Relaxed structures: R-3m RbLuSe2(0001) on Cmcm InPO4(010)

8 cells of RbLuSe2(0001) on 3 of InPO4(010), with [1-100] along [001]; the film is strained by −2.8% and −4.7% in the plane and +2.6% along its normal. The learned potential PET-MAD placed the film on the substrate, for up to three pairs of terminations. DFT then relaxed up to 6 Å on each side of the interface, with the rest of the substrate held and the rest of the film rigid, and the same atoms of each slab alone.

The interface (30 In, 24 Lu, 120 O, 30 P, 24 Rb and 48 Se atoms), relaxed in r2SCAN+rVV10:
276
Lattice="0 6.7833 0 -15.9877 0 0 0 0 60.48" pbc="T T F"
O -12.587 3.789 7.761
O -7.258 3.789 7.761
O -1.929 3.789 7.761
O -12.594 6.385 7.757
O -7.265 6.385 7.757
O -1.935 6.385 7.757
P -13.099 5.087 8.391
P -7.77 5.087 8.391
P -2.44 5.087 8.391
O -14.682 5.084 8.645
O -9.353 5.084 8.645
O -4.024 5.084 8.645
In -10.933 3.429 9.298
In -5.603 3.429 9.298
In -0.274 3.429 9.298
In -10.934 6.747 9.298
In -5.604 6.747 9.298
In -0.275 6.747 9.298
O -14.786 1.693 9.452
O -12.174 1.696 9.504
O -9.457 1.693 9.452
O -6.845 1.696 9.504
O -4.128 1.693 9.452
O -1.515 1.696 9.504
O -12.29 5.09 9.76
O -6.961 5.09 9.76
O -1.632 5.09 9.76
P -13.487 1.695 10.383
P -8.157 1.695 10.383
P -2.828 1.695 10.383
O -13.44 0.417 11.184
O -8.111 0.417 11.184
O -2.782 0.417 11.184
O -13.441 2.973 11.182
O -8.111 2.973 11.182
O -2.782 2.973 11.182
O -15.951 3.777 11.339
O -10.622 3.777 11.339
O -5.292 3.777 11.339
O -15.952 6.397 11.339
O -10.623 6.397 11.339
O -5.294 6.397 11.339
P -15.981 5.087 12.1
P -10.652 5.087 12.1
P -5.323 5.087 12.1
O -14.715 5.088 13.006
O -11.931 5.088 13.006
O -9.386 5.088 13.006
O -6.602 5.088 13.006
O -4.056 5.088 13.006
O -1.273 5.088 13.006
In -13.323 0 13.241
In -7.994 0 13.241
In -2.665 0 13.241
In -13.323 3.392 13.241
In -7.994 3.392 13.241
In -2.665 3.392 13.241
O -14.715 1.696 13.476
O -11.931 1.696 13.476
O -9.386 1.696 13.476
O -6.602 1.696 13.476
O -4.056 1.696 13.476
O -1.273 1.696 13.476
P -10.658 1.696 14.384
P -5.329 1.696 14.384
P 0 1.696 14.384
O -10.658 0.405 15.171
O -5.329 0.405 15.171
O 0 0.405 15.171
O -10.658 2.986 15.171
O -5.329 2.986 15.171
O 0 2.986 15.171
O -13.323 3.797 15.282
O -7.994 3.797 15.282
O -2.665 3.797 15.282
O -13.323 6.378 15.282
O -7.994 6.378 15.282
O -2.665 6.378 15.282
P -13.323 5.088 16.069
P -7.994 5.088 16.069
P -2.665 5.088 16.069
O -14.596 5.088 16.978
O -12.05 5.088 16.978
O -9.267 5.088 16.978
O -6.721 5.088 16.978
O -3.937 5.088 16.978
O -1.392 5.088 16.978
In -10.658 0 17.213
In -5.329 0 17.213
In 0 0 17.213
In -10.658 3.392 17.213
In -5.329 3.392 17.213
In 0 3.392 17.213
O -14.596 1.696 17.448
O -12.05 1.696 17.448
O -9.267 1.696 17.448
O -6.721 1.696 17.448
O -3.937 1.696 17.448
O -1.392 1.696 17.448
P -13.323 1.696 18.357
P -7.994 1.696 18.357
P -2.665 1.696 18.357
O -13.323 0.405 19.143
O -7.994 0.405 19.143
O -2.665 0.405 19.143
O -13.323 2.986 19.143
O -7.994 2.986 19.143
O -2.665 2.986 19.143
O -10.658 3.797 19.254
O -5.329 3.797 19.254
O 0 3.797 19.254
O -10.658 6.378 19.254
O -5.329 6.378 19.254
O 0 6.378 19.254
P -10.658 5.088 20.041
P -5.329 5.088 20.041
P 0 5.088 20.041
O -14.715 5.088 20.95
O -11.931 5.088 20.95
O -9.386 5.088 20.95
O -6.602 5.088 20.95
O -4.056 5.088 20.95
O -1.273 5.088 20.95
In -13.323 0 21.185
In -7.994 0 21.185
In -2.665 0 21.185
In -13.323 3.392 21.185
In -7.994 3.392 21.185
In -2.665 3.392 21.185
O -14.715 1.696 21.42
O -11.931 1.696 21.42
O -9.386 1.696 21.42
O -6.602 1.696 21.42
O -4.056 1.696 21.42
O -1.273 1.696 21.42
P -5.33 1.597 22.322
P -0.001 1.641 22.311
P -10.655 1.703 22.32
O -15.972 0.261 22.943
O -5.302 0.241 22.967
O -10.677 0.398 23.088
O -10.648 3.018 23.063
O -15.973 2.837 23.235
O -5.344 2.818 23.23
O -13.397 3.747 23.239
O -2.636 3.71 23.239
O -2.632 6.279 23.238
O -7.942 6.4 23.231
O -8.061 3.832 23.252
O -13.357 6.307 23.306
P -2.684 4.994 24.046
P -13.332 4.997 24.077
P -7.984 5.128 24.054
O -3.964 4.984 24.935
O -9.301 5.209 24.948
In -0.041 6.663 24.933
O -12.025 4.978 24.953
O -6.717 5.047 24.967
O -1.378 4.997 24.975
In -5.314 0.048 25.132
In -10.882 0.065 25.121
O -12.1 1.981 25.109
In -10.47 3.383 25.098
O -14.609 4.971 25.056
In -5.338 3.229 25.244
O -1.478 1.386 25.304
In -15.97 3.183 25.279
O -9.244 1.427 25.364
O -14.601 1.406 25.561
P -13.141 1.627 26.246
O -7.103 2.6 26.256
O -3.525 2.647 26.292
P -2.197 1.934 26.642
O -12.565 0.26 26.688
P -8.483 2.012 26.66
O -1.12 3.027 27.035
O -9.469 3.198 26.974
O -13.318 2.746 27.205
O -2.388 0.837 27.635
O -8.331 0.974 27.719
Rb -5.374 1.116 28.652
Rb -13.24 5.063 28.679
Rb -1.719 5.207 28.749
Rb -9.001 5.32 28.755
Se -15.313 6.358 31.23
Se -11.271 6.365 31.249
Se -13.289 2.956 31.28
Se -9.268 2.992 31.284
Se -5.296 3.04 31.332
Se -1.327 2.985 31.287
Se -7.24 6.418 31.328
Se -3.362 6.418 31.327
Lu -13.295 0.691 32.784
Lu -9.296 0.727 32.814
Lu -1.299 0.719 32.808
Lu -15.29 4.084 32.802
Lu -11.291 4.085 32.809
Lu -5.298 0.754 32.912
Lu -7.305 4.124 32.855
Lu -3.291 4.123 32.858
Se -15.28 1.815 34.438
Se -11.307 1.816 34.442
Se -13.294 5.214 34.437
Se -7.321 1.855 34.487
Se -3.272 1.851 34.485
Se -9.315 5.24 34.458
Se -5.298 5.239 34.495
Se -1.278 5.237 34.456
Rb -13.292 2.941 36.906
Rb -9.295 2.941 36.906
Rb -5.298 2.941 36.906
Rb -1.301 2.941 36.906
Rb -15.29 6.333 36.906
Rb -11.293 6.333 36.906
Rb -7.297 6.333 36.906
Rb -3.3 6.333 36.906
Se -13.291 0.687 39.37
Se -9.294 0.687 39.37
Se -5.298 0.687 39.37
Se -1.301 0.687 39.37
Se -15.29 4.079 39.37
Se -11.293 4.079 39.37
Se -7.296 4.079 39.37
Se -3.299 4.079 39.37
Lu -15.29 1.81 40.955
Lu -11.293 1.81 40.955
Lu -7.296 1.81 40.955
Lu -3.299 1.81 40.955
Lu -13.291 5.202 40.955
Lu -9.294 5.202 40.955
Lu -5.297 5.202 40.955
Lu -1.3 5.202 40.955
Se -13.291 2.934 42.54
Se -9.294 2.934 42.54
Se -5.297 2.934 42.54
Se -1.3 2.934 42.54
Se -15.289 6.325 42.54
Se -11.293 6.325 42.54
Se -7.296 6.325 42.54
Se -3.299 6.325 42.54
Rb -13.292 0.68 45.003
Rb -9.295 0.68 45.003
Rb -5.298 0.68 45.003
Rb -1.301 0.68 45.003
Rb -15.29 4.072 45.003
Rb -11.293 4.072 45.003
Rb -7.297 4.072 45.003
Rb -3.3 4.072 45.003
Se -15.293 1.789 47.405
Se -11.296 1.789 47.405
Se -7.3 1.789 47.405
Se -3.303 1.789 47.405
Se -13.294 5.186 47.419
Se -9.297 5.186 47.419
Se -5.301 5.186 47.419
Se -1.304 5.186 47.419
Lu -13.298 2.895 49.003
Lu -9.301 2.895 49.003
Lu -5.304 2.895 49.003
Lu -1.307 2.895 49.003
Lu -15.297 6.315 49.03
Lu -11.3 6.315 49.03
Lu -7.303 6.315 49.03
Lu -3.306 6.315 49.03
Se -13.295 0.669 50.619
Se -9.298 0.669 50.619
Se -5.301 0.669 50.619
Se -1.304 0.669 50.619
Se -15.295 3.999 50.604
Se -11.298 3.999 50.604
Se -7.301 3.999 50.604
Se -3.304 3.999 50.604
Rb -13.295 5.149 52.788
Rb -9.298 5.149 52.788
Rb -5.301 5.149 52.788
Rb -1.304 5.149 52.788

The strained slab of R-3m RbLuSe2(0001) alone (24 Lu, 24 Rb and 48 Se atoms), relaxed in r2SCAN+rVV10:
96
Lattice="0 6.7833 0 -15.9877 0 0 0 0 38.4" pbc="T T F"
Rb -5.298 0.785 7.4
Rb -13.291 5.232 7.447
Rb -9.17 5.169 7.466
Rb -1.424 5.17 7.466
Se -13.291 2.882 9.535
Se -9.277 2.879 9.563
Se -1.317 2.879 9.563
Se -5.297 2.972 9.599
Se -15.314 6.34 9.563
Se -11.267 6.34 9.564
Se -7.254 6.349 9.614
Se -3.34 6.35 9.613
Lu -13.291 0.656 11.147
Lu -15.288 4.018 11.118
Lu -11.294 4.018 11.118
Lu -9.29 0.662 11.174
Lu -5.297 0.692 11.245
Lu -1.305 0.662 11.173
Lu -7.3 4.041 11.154
Lu -3.294 4.041 11.153
Se -15.282 1.768 12.73
Se -11.3 1.768 12.73
Se -13.291 5.154 12.706
Se -9.306 5.159 12.727
Se -1.288 5.159 12.727
Se -7.311 1.787 12.768
Se -3.283 1.787 12.768
Se -5.297 5.165 12.752
Rb -13.291 2.88 15.19
Rb -9.294 2.88 15.19
Rb -5.297 2.88 15.19
Rb -1.3 2.88 15.19
Rb -15.289 6.271 15.19
Rb -11.293 6.271 15.19
Rb -7.296 6.271 15.19
Rb -3.299 6.271 15.19
Se -13.29 0.626 17.654
Se -9.293 0.626 17.654
Se -5.297 0.626 17.654
Se -1.3 0.626 17.654
Se -15.289 4.017 17.654
Se -11.292 4.017 17.654
Se -7.295 4.017 17.654
Se -3.298 4.017 17.654
Lu -15.289 1.749 19.239
Lu -11.292 1.749 19.239
Lu -7.295 1.749 19.239
Lu -3.298 1.749 19.239
Lu -13.29 5.141 19.239
Lu -9.293 5.141 19.239
Lu -5.296 5.141 19.239
Lu -1.299 5.141 19.239
Se -13.29 2.873 20.825
Se -9.293 2.873 20.825
Se -5.296 2.873 20.825
Se -1.299 2.873 20.825
Se -15.289 6.264 20.825
Se -11.292 6.264 20.825
Se -7.295 6.264 20.825
Se -3.298 6.264 20.825
Rb -13.291 0.619 23.288
Rb -9.294 0.619 23.288
Rb -5.297 0.619 23.288
Rb -1.3 0.619 23.288
Rb -15.289 4.01 23.288
Rb -11.293 4.01 23.288
Rb -7.296 4.01 23.288
Rb -3.299 4.01 23.288
Se -15.292 1.728 25.69
Se -11.296 1.728 25.69
Se -7.299 1.728 25.69
Se -3.302 1.728 25.69
Se -13.293 5.124 25.704
Se -9.297 5.124 25.704
Se -5.3 5.124 25.704
Se -1.303 5.124 25.704
Lu -13.297 2.834 27.288
Lu -9.3 2.834 27.288
Lu -5.303 2.834 27.288
Lu -1.306 2.834 27.288
Lu -15.296 6.253 27.315
Lu -11.299 6.253 27.315
Lu -7.302 6.253 27.315
Lu -3.305 6.253 27.315
Se -13.294 0.608 28.904
Se -9.297 0.608 28.904
Se -5.3 0.608 28.904
Se -1.303 0.608 28.904
Se -15.294 3.938 28.888
Se -11.297 3.938 28.888
Se -7.3 3.938 28.888
Se -3.303 3.938 28.888
Rb -13.294 5.088 31.073
Rb -9.297 5.088 31.073
Rb -5.3 5.088 31.073
Rb -1.304 5.088 31.073
